Relaxed structures from a DFT study of Sc on Ni's site in NiSi (Pnma)

They can include metastable forms and reference structures, such as a clean host or a free molecule. Learned potentials proposed many of the starting structures, and made any amorphous part.

A periodic cell (Ni47ScSi48), relaxed in PBEsol:
96
Lattice="0 0 -11.022 0 -10.0772 -5.511 -10.1986 0 -5.511" pbc="T T T"
Ni -10.146 -9.249 -21.019
Si -9.29 -9.249 -18.8
Si -9.312 -5.893 -18.83
Ni -7.698 -7.55 -18.249
Ni -5.155 -7.526 -17.566
Si -6.746 -9.214 -17.007
Si -6.74 -5.87 -16.986
Si -3.483 -7.536 -16.068
Si -8.563 -4.222 -16.08
Si -8.563 -0.821 -16.08
Si -8.558 -7.541 -16.049
Ni -10.132 -9.231 -15.503
Ni -5.051 -9.192 -15.525
Ni -10.146 -5.871 -15.508
Ni -5.049 -5.771 -15.469
Ni -10.14 -2.522 -15.51
Ni -7.615 -2.521 -14.879
Ni -7.601 -9.209 -14.818
Ni -2.488 -9.206 -14.827
Ni -2.461 -5.972 -14.763
Ni -7.608 -5.868 -14.787
Si -6.009 -7.516 -14.271
Si -0.873 -7.581 -14.249
Si -6.032 -4.177 -14.132
Si -6.032 -0.866 -14.132
Si -4.186 -9.19 -13.365
Si -9.312 -9.227 -13.319
Si -9.29 -5.871 -13.289
Si -4.184 -5.884 -13.265
Si -9.279 -2.522 -13.317
Si -4.209 -2.521 -13.217
Ni -7.698 -7.57 -12.738
Ni -2.584 -7.563 -12.743
Ni -7.722 -4.202 -12.699
Ni -2.606 -4.2 -12.734
Ni -7.722 -0.841 -12.699
Ni -2.606 -0.843 -12.734
Ni -5.155 -7.594 -12.055
Ni -0.037 -7.55 -12.054
Ni -0.07 -4.205 -12.058
Ni -5.159 -4.226 -11.967
Ni -5.159 -0.817 -11.967
Si -6.74 -9.25 -11.475
Si -1.584 -9.209 -11.524
Si -6.746 -5.906 -11.496
Si -1.636 -5.879 -11.505
Si -6.74 -2.521 -11.464
Si -1.65 -2.521 -11.489
Si -3.483 -7.584 -10.556
Si -8.558 -7.579 -10.538
Si -8.571 -4.196 -10.506
Si -3.454 -4.21 -10.513
Si -8.571 -0.847 -10.506
Si -3.454 -0.833 -10.513
Ni -5.048 -9.349 -9.958
Ni -10.132 -5.889 -9.992
Ni -5.051 -5.928 -10.013
Ni -10.172 -2.521 -9.981
Ni -5.053 -2.521 -9.954
Ni -7.608 -9.252 -9.276
Ni -2.461 -9.148 -9.252
Ni -7.601 -5.911 -9.307
Ni -2.488 -5.914 -9.316
Ni -7.601 -2.521 -9.265
Ni -2.506 -2.521 -9.279
Si -6.009 -7.604 -8.76
Si -6.006 -4.245 -8.777
Si -0.902 -4.203 -8.759
Si -6.006 -0.797 -8.777
Si -0.902 -0.84 -8.759
Si -0.873 -7.539 -8.738
Si -4.187 -5.93 -7.854
Si -4.184 -9.237 -7.754
Si -9.305 -2.522 -7.783
Si -4.215 -2.521 -7.763
Ni -7.734 -4.282 -7.294
Ni -2.587 -4.226 -7.272
Ni -7.734 -0.761 -7.294
Ni -2.586 -0.817 -7.272
Ni -2.585 -7.557 -7.232
Ni -5.129 -4.294 -6.622
Ni -5.129 -0.749 -6.622
Ni -0.037 -7.57 -6.543
Ni -0.041 -4.186 -6.541
Ni -0.041 -0.857 -6.541
Si -6.924 -2.522 -6.201
Si -1.636 -9.242 -5.994
Si -1.584 -5.911 -6.013
Si -1.655 -2.521 -6.015
Si -3.286 -4.411 -5.096
Si -3.286 -0.632 -5.096
Sc -4.921 -2.522 -4.726
Ni -2.505 -2.521 -3.83
Si -0.925 -4.21 -3.235
Si -0.925 -0.833 -3.235
Ni -0.07 -0.838 -1.036
